Relaxed structures from a DFT study of a vacancy of Cu in Cu2O (Pn-3m)

They can include metastable forms and reference structures, such as a clean host or a free molecule. Learned potentials proposed many of the starting structures, and made any amorphous part.

A periodic cell (Cu79O40, charge -1), relaxed in HSE06:
119
Lattice="-8.5633 4.2816 8.5633 8.5633 -8.5633 4.2816 8.5633 4.2816 8.5633" pbc="T T T"
Cu 1.075 -1.067 1.074
O 2.143 -2.139 2.148
Cu 3.222 -1.06 3.208
Cu 1.075 1.07 3.21
O 4.282 -4.28 4.282
O -0.001 -0.001 4.275
O 4.296 0.008 4.275
Cu 1.068 -1.073 5.35
Cu 5.36 -1.063 5.348
Cu -1.07 1.068 5.349
Cu 3.221 1.077 5.343
Cu 7.497 -7.491 5.352
Cu 5.353 -5.351 5.353
Cu 3.208 -3.212 5.353
Cu 7.494 -3.209 5.351
O 6.423 -6.423 6.424
O 2.137 -2.143 6.425
O 6.422 -2.139 6.424
O -2.139 2.14 6.421
O 2.142 2.139 6.418
O 6.429 2.138 6.429
Cu 7.494 -5.349 7.493
Cu 1.063 -3.221 7.489
Cu 5.35 -3.206 7.496
Cu 9.649 -3.223 7.49
Cu -1.068 -1.076 7.494
Cu 3.208 -1.069 7.491
Cu 7.493 -1.067 7.496
Cu -3.211 1.071 7.493
Cu 1.07 1.071 7.491
Cu 5.353 1.071 7.493
Cu -5.353 3.218 7.493
Cu -1.085 3.227 7.496
Cu 3.212 3.209 7.491
Cu 7.497 3.211 7.496
O 4.278 -4.277 8.566
O 8.561 -4.276 8.564
O -0.002 0.001 8.562
O 4.276 0.004 8.558
O 8.564 0.003 8.569
O 4.283 4.281 8.563
Cu 9.635 -5.35 9.631
Cu 5.351 -5.349 9.636
Cu 3.214 -3.2 9.642
Cu 7.491 -3.206 9.637
Cu 11.778 -3.215 9.632
Cu 1.073 -1.063 9.637
Cu 5.344 -1.062 9.643
Cu 9.634 -1.071 9.637
Cu -1.071 1.073 9.634
Cu 3.202 1.08 9.63
Cu 7.485 1.065 9.644
Cu -3.209 3.228 9.638
Cu 1.046 3.236 9.625
Cu 5.345 3.205 9.639
O 2.145 -2.127 10.709
O 6.421 -2.139 10.705
O 10.707 -2.145 10.704
O -2.141 2.143 10.705
O 6.41 2.134 10.712
O 2.118 2.163 10.682
Cu 1.08 -3.201 11.779
Cu 5.348 -3.205 11.774
Cu 9.62 -3.198 11.778
Cu 13.919 -3.215 11.772
Cu -1.068 -1.071 11.774
Cu 7.487 -1.068 11.775
Cu 11.774 -1.072 11.776
Cu 3.212 -1.026 11.771
Cu -3.21 1.073 11.774
Cu 1.068 1.079 11.768
Cu 5.307 1.067 11.772
Cu 9.631 1.072 11.777
Cu -1.062 3.211 11.782
Cu 3.204 3.213 11.768
Cu 7.484 3.202 11.779
Cu 1.074 5.345 11.782
Cu -3.165 5.357 11.778
Cu 5.352 5.351 11.776
O 0.006 -4.278 12.844
O 4.278 -4.274 12.842
O 8.537 -4.255 12.846
O -0.002 0.001 12.844
O 4.268 0.011 12.819
O 8.56 0.001 12.842
O 4.283 4.281 12.845
O 0.024 4.26 12.868
Cu 3.212 -3.206 13.916
Cu 11.775 -3.212 13.917
Cu 1.084 -1.065 13.912
Cu 9.622 -1.074 13.92
Cu 3.224 1.058 13.87
Cu 7.493 1.067 13.916
Cu 1.097 3.188 13.925
Cu 5.351 3.195 13.912
Cu -1.059 5.344 13.92
Cu 3.214 5.35 13.916
Cu 7.482 -3.198 13.962
O 6.437 -2.151 15.013
O 2.145 -2.141 14.99
O 10.707 -2.141 14.987
O 2.168 2.116 14.986
O 6.428 2.135 14.99
O 2.144 6.422 14.988
Cu 3.218 -1.072 16.056
Cu 7.494 -1.114 16.061
Cu 11.773 -1.069 16.058
Cu 5.358 1.065 16.058
Cu 3.228 3.197 16.054
Cu 1.072 5.352 16.059
O 4.285 -0.001 17.126
O 8.56 -0.013 17.122
O 4.281 4.284 17.129
Cu 5.361 -1.077 18.188
Cu 9.633 -1.077 18.194
Cu 7.491 1.06 18.19
Cu 5.355 3.21 18.196
Cu 3.212 5.355 18.201
O 6.427 2.138 19.266

A periodic cell (Cu79O40, charge -1), relaxed in DD-r2SCAN (12.1% exact exchange):
119
Lattice="-8.4975 4.2487 8.4975 8.4975 -8.4975 4.2487 8.4975 4.2487 8.4975" pbc="T T T"
Cu 1.067 -1.055 1.062
O 2.133 -2.112 2.131
Cu 3.209 -1.039 3.177
Cu 1.059 1.053 3.188
O 4.25 -4.245 4.248
O -0.009 -0.012 4.242
O 4.283 0.028 4.226
Cu 7.438 -7.436 5.308
Cu 5.311 -5.311 5.311
Cu 3.184 -3.186 5.315
Cu 7.436 -3.184 5.31
Cu 1.057 -1.069 5.311
Cu 5.327 -1.044 5.296
Cu -1.062 1.058 5.311
Cu 3.206 1.074 5.293
O 6.372 -6.376 6.374
O 2.119 -2.128 6.382
O 6.368 -2.121 6.371
O -2.118 2.126 6.376
O 2.128 2.118 6.367
O 6.375 2.122 6.373
Cu 7.439 -5.31 7.432
Cu 1.045 -3.204 7.428
Cu 5.304 -3.182 7.437
Cu 9.588 -3.204 7.417
Cu -1.051 -1.065 7.448
Cu 3.185 -1.063 7.439
Cu 7.433 -1.058 7.436
Cu -3.187 1.062 7.435
Cu 1.067 1.062 7.438
Cu 5.311 1.062 7.435
Cu -5.323 3.19 7.423
Cu 3.188 3.183 7.435
Cu 7.437 3.187 7.432
Cu -1.082 3.21 7.451
O 4.241 -4.245 8.502
O 8.506 -4.243 8.489
O 0.008 0.003 8.51
O 4.247 0.002 8.498
O 8.494 0.006 8.504
O 4.253 4.246 8.5
Cu 5.31 -5.308 9.563
Cu 9.564 -5.311 9.555
Cu 3.195 -3.17 9.577
Cu 7.442 -3.186 9.555
Cu 11.677 -3.187 9.564
Cu 5.308 -1.059 9.572
Cu 9.555 -1.062 9.565
Cu 1.08 -1.047 9.58
Cu -1.061 1.07 9.564
Cu 3.178 1.071 9.557
Cu 7.416 1.051 9.577
Cu -3.19 3.206 9.558
Cu 1.028 3.219 9.563
Cu 5.295 3.169 9.575
O 2.15 -2.095 10.647
O 6.378 -2.131 10.62
O 10.614 -2.129 10.631
O -2.129 2.134 10.62
O 2.102 2.145 10.6
O 6.338 2.096 10.645
Cu -3.164 5.361 11.644
Cu 1.079 -3.169 11.692
Cu 5.305 -3.192 11.672
Cu 9.531 -3.169 11.703
Cu 13.815 -3.191 11.682
Cu -1.056 -1.064 11.682
Cu 7.438 -1.06 11.676
Cu 11.68 -1.063 11.687
Cu 3.233 -1.043 11.725
Cu 5.288 1.012 11.724
Cu -3.187 1.069 11.682
Cu 1.062 1.069 11.679
Cu 9.562 1.071 11.683
Cu -1.057 3.19 11.69
Cu 3.181 3.184 11.678
Cu 7.413 3.163 11.693
Cu 1.062 5.304 11.689
Cu 5.312 5.304 11.687
O 0.005 -4.245 12.737
O 4.234 -4.246 12.733
O 0.002 0 12.747
O 8.497 0.007 12.736
O 4.253 4.239 12.749
O 8.452 -4.208 12.773
O 4.312 -0.066 12.796
O 0.022 4.228 12.768
Cu 3.176 -3.192 13.807
Cu 11.683 -3.189 13.809
Cu 7.378 -3.13 13.835
Cu 1.076 -1.061 13.808
Cu 9.545 -1.063 13.809
Cu 3.243 1.006 13.782
Cu 7.446 1.068 13.81
Cu 1.096 3.155 13.805
Cu 5.314 3.167 13.811
Cu -1.054 5.302 13.811
Cu 3.186 5.304 13.804
O 6.31 -2.058 14.821
O 2.17 2.084 14.844
O 2.124 -2.132 14.881
O 10.62 -2.124 14.87
O 6.387 2.121 14.884
O 2.116 6.371 14.859
Cu 3.183 -1.064 15.941
Cu 7.389 -1.081 15.892
Cu 11.678 -1.06 15.935
Cu 5.316 1.068 15.945
Cu 3.206 3.163 15.917
Cu 1.057 5.312 15.93
O 4.243 0.007 16.997
O 8.472 -0.029 16.97
O 4.242 4.247 16.992
Cu 5.314 -1.065 18.045
Cu 9.542 -1.077 18.037
Cu 7.427 1.045 18.04
Cu 5.312 3.184 18.054
Cu 3.186 5.315 18.058
O 6.381 2.121 19.115

A periodic cell (Cu79O40, charge -1), relaxed in r2SCAN:
119
Lattice="-8.4939 4.2469 8.4939 8.4939 -8.4939 4.2469 8.4939 4.2469 8.4939" pbc="T T T"
Cu 1.068 -1.047 1.057
O 2.139 -2.098 2.129
Cu 3.221 -1.025 3.172
Cu 1.052 1.044 3.192
O 4.25 -4.239 4.245
O -0.016 -0.026 4.242
O 4.303 0.042 4.215
Cu 7.431 -7.434 5.301
Cu 5.309 -5.309 5.309
Cu 3.186 -3.183 5.317
Cu 7.437 -3.184 5.311
Cu 1.055 -1.076 5.314
Cu 5.335 -1.038 5.291
Cu -1.059 1.053 5.311
Cu 3.216 1.077 5.286
O 6.367 -6.378 6.372
O 2.121 -2.13 6.389
O 6.365 -2.123 6.371
O -2.11 2.126 6.377
O 2.131 2.112 6.363
O 6.366 2.124 6.363
Cu 7.438 -5.312 7.427
Cu 1.038 -3.211 7.422
Cu 5.3 -3.185 7.435
Cu 9.598 -3.21 7.4
Cu 3.188 -1.066 7.445
Cu 7.429 -1.057 7.435
Cu -3.185 1.062 7.432
Cu 1.072 1.06 7.44
Cu 5.309 1.062 7.432
Cu -5.331 3.183 7.408
Cu 3.188 3.18 7.43
Cu 7.429 3.189 7.42
Cu -1.04 -1.06 7.457
Cu -1.088 3.218 7.459
O 4.235 -4.247 8.501
O 8.511 -4.244 8.476
O 0.016 0.008 8.521
O 4.252 0 8.501
O 8.486 0.012 8.502
O 4.252 4.246 8.494
Cu 9.566 -5.313 9.546
Cu 7.447 -3.191 9.545
Cu 3.177 1.072 9.549
Cu -3.197 3.211 9.548
Cu 5.309 -5.309 9.562
Cu 3.2 -3.164 9.582
Cu 11.664 -3.18 9.567
Cu 5.312 -1.065 9.571
Cu 9.545 -1.057 9.566
Cu 1.092 -1.038 9.591
Cu 7.401 1.047 9.579
Cu -1.06 1.079 9.566
Cu 1.017 3.226 9.566
Cu 5.282 3.162 9.574
O 6.384 -2.141 10.615
O 10.6 -2.127 10.636
O -2.132 2.147 10.614
O 2.099 2.145 10.59
O 6.314 2.082 10.649
O 2.166 -2.082 10.658
Cu 5.301 -3.215 11.645
Cu -3.169 5.389 11.614
Cu 1.086 -3.16 11.69
Cu 9.513 -3.161 11.712
Cu 13.811 -3.185 11.676
Cu -1.05 -1.062 11.677
Cu 3.263 -1.053 11.749
Cu 7.455 -1.061 11.65
Cu 11.673 -1.058 11.684
Cu 5.292 0.982 11.744
Cu -3.186 1.077 11.676
Cu 1.061 1.071 11.672
Cu 9.565 1.08 11.673
Cu 7.397 3.148 11.692
Cu -1.055 3.19 11.69
Cu 3.178 3.181 11.669
Cu 1.062 5.299 11.686
Cu 5.309 5.293 11.682
O 0.003 -4.241 12.723
O 4.219 -4.246 12.718
O 0.01 0 12.745
O 8.496 0.014 12.722
O 4.255 4.224 12.744
O 8.429 -4.19 12.788
O 4.366 -0.121 12.84
O 0.024 4.225 12.768
Cu 3.15 -3.212 13.801
Cu 11.674 -3.187 13.801
Cu 7.342 -3.098 13.825
Cu 1.078 -1.065 13.807
Cu 9.539 -1.058 13.798
Cu 3.275 0.975 13.78
Cu 7.467 1.089 13.804
Cu 1.106 3.144 13.792
Cu 5.321 3.16 13.811
Cu -1.054 5.298 13.809
Cu 3.183 5.292 13.793
O 6.251 -2.002 14.765
O 2.188 2.067 14.818
O 2.108 6.362 14.838
O 2.121 -2.138 14.884
O 10.608 -2.123 14.861
O 6.398 2.123 14.888
Cu 7.354 -1.071 15.857
Cu 11.667 -1.061 15.928
Cu 3.211 3.153 15.9
Cu 1.051 5.31 15.919
Cu 3.162 -1.062 15.955
Cu 5.316 1.091 15.961
O 8.451 -0.042 16.948
O 4.233 0.018 16.99
O 4.234 4.245 16.981
Cu 5.305 -1.058 18.034
Cu 9.526 -1.086 18.015
Cu 7.417 1.041 18.024
Cu 5.308 3.186 18.044
Cu 3.182 5.318 18.047
O 6.382 2.124 19.104
